Relaxed structures from a DFT study of these cases:
- pseudomorphic Ag on Ta(100)
- Ag (Fm-3m)

They can include metastable forms and reference structures, such as a clean host or a free molecule. Learned potentials proposed many of the starting structures, and made any amorphous part.

A clean slab (Ta10), relaxed in r2SCAN+rVV10 with the first 2 atoms held:
10
Lattice="3.2942 0 0 0 3.2942 0 0 0 36.8" pbc="T T F"
Ta 0 0 2
Ta 1.647 1.647 3.647
Ta 0 0 5.257
Ta 1.647 1.647 6.944
Ta 0 0 8.594
Ta 1.647 1.647 10.242
Ta 0 0 11.883
Ta 1.647 1.647 13.581
Ta 0 0 15.22
Ta 1.647 1.647 16.665

Whole layers (AgTa10), relaxed in r2SCAN+rVV10 with the first 2 atoms held:
11
Lattice="3.2942 0 0 0 3.2942 0 0 0 36.8" pbc="T T F"
Ta 0 0 2
Ta 1.647 1.647 3.647
Ta 0 0 5.258
Ta 1.647 1.647 6.945
Ta 0 0 8.59
Ta 1.647 1.647 10.233
Ta 0 0 11.878
Ta 1.647 1.647 13.573
Ta 0 0 15.198
Ta 1.647 1.647 16.719
Ag 0 0 18.449

A clean slab (Ta10), relaxed in PBEsol with the first 2 atoms held:
10
Lattice="3.2815 0 0 0 3.2815 0 0 0 36.6579" pbc="T T F"
Ta 0 0 1.992
Ta 1.641 1.641 3.633
Ta 0 0 5.235
Ta 1.641 1.641 6.915
Ta 0 0 8.555
Ta 1.641 1.641 10.198
Ta 0 0 11.827
Ta 1.641 1.641 13.514
Ta 0 0 15.147
Ta 1.641 1.641 16.588

Whole layers (AgTa10), relaxed in PBEsol with the first 2 atoms held:
11
Lattice="3.2815 0 0 0 3.2815 0 0 0 36.6579" pbc="T T F"
Ta 0 0 1.992
Ta 1.641 1.641 3.633
Ta 0 0 5.237
Ta 1.641 1.641 6.917
Ta 0 0 8.551
Ta 1.641 1.641 10.189
Ta 0 0 11.824
Ta 1.641 1.641 13.509
Ta 0 0 15.126
Ta 1.641 1.641 16.654
Ag 0 0 18.354

A clean slab (Ta10), relaxed in rev-vdW-DF2 with the first 2 atoms held:
10
Lattice="3.3005 0 0 0 3.3005 0 0 0 36.8703" pbc="T T F"
Ta 0 0 2.004
Ta 1.65 1.65 3.654
Ta 0 0 5.268
Ta 1.65 1.65 6.957
Ta 0 0 8.606
Ta 1.65 1.65 10.259
Ta 0 0 11.898
Ta 1.65 1.65 13.593
Ta 0 0 15.237
Ta 1.65 1.65 16.688

Whole layers (AgTa10), relaxed in rev-vdW-DF2 with the first 2 atoms held:
11
Lattice="3.3005 0 0 0 3.3005 0 0 0 36.8703" pbc="T T F"
Ta 0 0 2.004
Ta 1.65 1.65 3.654
Ta 0 0 5.269
Ta 1.65 1.65 6.959
Ta 0 0 8.602
Ta 1.65 1.65 10.251
Ta 0 0 11.894
Ta 1.65 1.65 13.589
Ta 0 0 15.219
Ta 1.65 1.65 16.745
Ag 0 0 18.497

A clean slab (Ta10), relaxed in RPBE with the first 2 atoms held:
10
Lattice="3.3392 0 0 0 3.3392 0 0 0 37.3027" pbc="T T F"
Ta 0 0 2.027
Ta 1.67 1.67 3.697
Ta 0 0 5.33
Ta 1.67 1.67 7.037
Ta 0 0 8.707
Ta 1.67 1.67 10.38
Ta 0 0 12.041
Ta 1.67 1.67 13.757
Ta 0 0 15.421
Ta 1.67 1.67 16.877

Whole layers (AgTa10), relaxed in RPBE with the first 2 atoms held:
11
Lattice="3.3392 0 0 0 3.3392 0 0 0 37.3027" pbc="T T F"
Ta 0 0 2.027
Ta 1.67 1.67 3.697
Ta 0 0 5.331
Ta 1.67 1.67 7.038
Ta 0 0 8.704
Ta 1.67 1.67 10.372
Ta 0 0 12.036
Ta 1.67 1.67 13.751
Ta 0 0 15.404
Ta 1.67 1.67 16.933
Ag 0 0 18.751

Whole layers (Ag2Ta10), relaxed in r2SCAN+rVV10 with the first 2 atoms held:
12
Lattice="3.2942 0 0 0 3.2942 0 0 0 36.8" pbc="T T F"
Ta 0 0 2
Ta 1.647 1.647 3.647
Ta 0 0 5.256
Ta 1.647 1.647 6.943
Ta 0 0 8.591
Ta 1.647 1.647 10.232
Ta 0 0 11.874
Ta 1.647 1.647 13.574
Ta 0 0 15.2
Ta 1.647 1.647 16.717
Ag 0 0 18.422
Ag 1.647 1.647 19.93

Whole layers (Ag2Ta10), relaxed in PBEsol with the first 2 atoms held:
12
Lattice="3.2815 0 0 0 3.2815 0 0 0 36.6579" pbc="T T F"
Ta 0 0 1.992
Ta 1.641 1.641 3.633
Ta 0 0 5.236
Ta 1.641 1.641 6.916
Ta 0 0 8.553
Ta 1.641 1.641 10.189
Ta 0 0 11.822
Ta 1.64 1.64 13.511
Ta 3.281 3.281 15.129
Ta 1.64 1.64 16.654
Ag 3.281 3.281 18.333
Ag 1.64 1.64 19.817

Whole layers (Ag2Ta10), relaxed in rev-vdW-DF2 with the first 2 atoms held:
12
Lattice="3.3005 0 0 0 3.3005 0 0 0 36.8703" pbc="T T F"
Ta 0 0 2.004
Ta 1.65 1.65 3.654
Ta 0 0 5.269
Ta 1.65 1.65 6.958
Ta 0 0 8.604
Ta 1.65 1.65 10.25
Ta 0 0 11.892
Ta 1.65 1.65 13.591
Ta 0 0 15.22
Ta 1.65 1.65 16.746
Ag 0 0 18.467
Ag 1.65 1.65 20.016

Whole layers (Ag2Ta10), relaxed in RPBE with the first 2 atoms held:
12
Lattice="3.3392 0 0 0 3.3392 0 0 0 37.3027" pbc="T T F"
Ta 0 0 2.027
Ta 1.67 1.67 3.697
Ta 0 0 5.33
Ta 1.67 1.67 7.037
Ta 0 0 8.705
Ta 1.67 1.67 10.371
Ta 0 0 12.034
Ta 1.67 1.67 13.754
Ta 0 0 15.406
Ta 1.67 1.67 16.937
Ag 0 0 18.715
Ag 1.67 1.67 20.343

Whole layers (Ag3Ta10), relaxed in r2SCAN+rVV10 with the first 2 atoms held:
13
Lattice="3.2942 0 0 0 3.2942 0 0 0 36.8" pbc="T T F"
Ta 0 0 2
Ta 1.647 1.647 3.647
Ta 0 0 5.258
Ta 1.647 1.647 6.946
Ta 0 0 8.596
Ta 1.647 1.647 10.236
Ta 0 0 11.879
Ta 1.647 1.647 13.57
Ta 0 0 15.192
Ta 1.647 1.647 16.73
Ag 0 0 18.418
Ag 1.647 1.647 19.997
Ag 0 0 21.54

Whole layers (Ag3Ta10), relaxed in PBEsol with the first 2 atoms held:
13
Lattice="3.2815 0 0 0 3.2815 0 0 0 36.6579" pbc="T T F"
Ta 0 0 1.992
Ta 1.641 1.641 3.633
Ta 0 0 5.237
Ta 1.641 1.641 6.916
Ta 0 0 8.555
Ta 1.641 1.641 10.19
Ta 0 0 11.823
Ta 1.641 1.641 13.507
Ta 0 0 15.121
Ta 1.641 1.641 16.66
Ag 0 0 18.327
Ag 1.641 1.641 19.893
Ag 0 0 21.413

Whole layers (Ag3Ta10), relaxed in rev-vdW-DF2 with the first 2 atoms held:
13
Lattice="3.3005 0 0 0 3.3005 0 0 0 36.8703" pbc="T T F"
Ta 0 0 2.004
Ta 1.65 1.65 3.654
Ta 0 0 5.27
Ta 1.65 1.65 6.959
Ta 0 0 8.607
Ta 1.65 1.65 10.252
Ta 0 0 11.894
Ta 1.65 1.65 13.588
Ta 0 0 15.214
Ta 1.65 1.65 16.753
Ag 0 0 18.454
Ag 1.65 1.65 20.062
Ag 0 0 21.645

Whole layers (Ag3Ta10), relaxed in RPBE with the first 2 atoms held:
13
Lattice="3.3392 0 0 0 3.3392 0 0 0 37.3027" pbc="T T F"
Ta 0 0 2.027
Ta 1.67 1.67 3.697
Ta 0 0 5.33
Ta 1.67 1.67 7.037
Ta 0 0 8.707
Ta 1.67 1.67 10.371
Ta 0 0 12.034
Ta 1.67 1.67 13.746
Ta 0 0 15.394
Ta 1.67 1.67 16.942
Ag 0 0 18.69
Ag 1.67 1.67 20.376
Ag 0 0 22.042

Whole layers (AgTa10, net moment 1.8 μB), relaxed in r2SCAN+rVV10 with the first 2 atoms held:
11
Lattice="3.2942 0 0 0 3.2942 0 0 0 36.8" pbc="T T F"
Ta 0 0 2
Ta 1.647 1.647 3.647
Ta 0 0 5.256
Ta 1.647 1.647 6.95
Ta 0 0 8.581
Ta 1.647 1.647 10.214
Ta 0 0 11.906
Ta 1.647 1.647 13.516
Ta 0 0 15.08
Ag 1.647 1.647 16.728
Ta 0 0 18.315

Whole layers (AgTa10), relaxed in PBEsol with the first 2 atoms held:
11
Lattice="3.2815 0 0 0 3.2815 0 0 0 36.6579" pbc="T T F"
Ta 0 0 1.992
Ta 1.641 1.641 3.633
Ta 0 0 5.233
Ta 1.641 1.641 6.923
Ta 0 0 8.544
Ta 1.641 1.641 10.174
Ta 0 0 11.858
Ta 1.641 1.641 13.442
Ta 0 0 15.019
Ag 1.641 1.641 16.655
Ta 3.281 3.281 18.152

Whole layers (AgTa10, net moment 0.2 μB), relaxed in rev-vdW-DF2 with the first 2 atoms held:
11
Lattice="3.3005 0 0 0 3.3005 0 0 0 36.8703" pbc="T T F"
Ta 0 0 2.004
Ta 1.65 1.65 3.654
Ta 0 0 5.266
Ta 1.65 1.65 6.964
Ta 0 0 8.595
Ta 1.65 1.65 10.235
Ta 0 0 11.928
Ta 1.65 1.65 13.525
Ta 0 0 15.108
Ag 1.65 1.65 16.767
Ta 0 0 18.301

Whole layers (AgTa10, net moment 1.3 μB), relaxed in RPBE with the first 2 atoms held:
11
Lattice="3.3392 0 0 0 3.3392 0 0 0 37.3027" pbc="T T F"
Ta 0 0 2.027
Ta 1.67 1.67 3.697
Ta 0 0 5.329
Ta 1.67 1.67 7.043
Ta 0 0 8.697
Ta 1.67 1.67 10.355
Ta 0 0 12.066
Ta 1.67 1.67 13.696
Ta 0 0 15.28
Ag 1.67 1.67 16.987
Ta 0 0 18.599
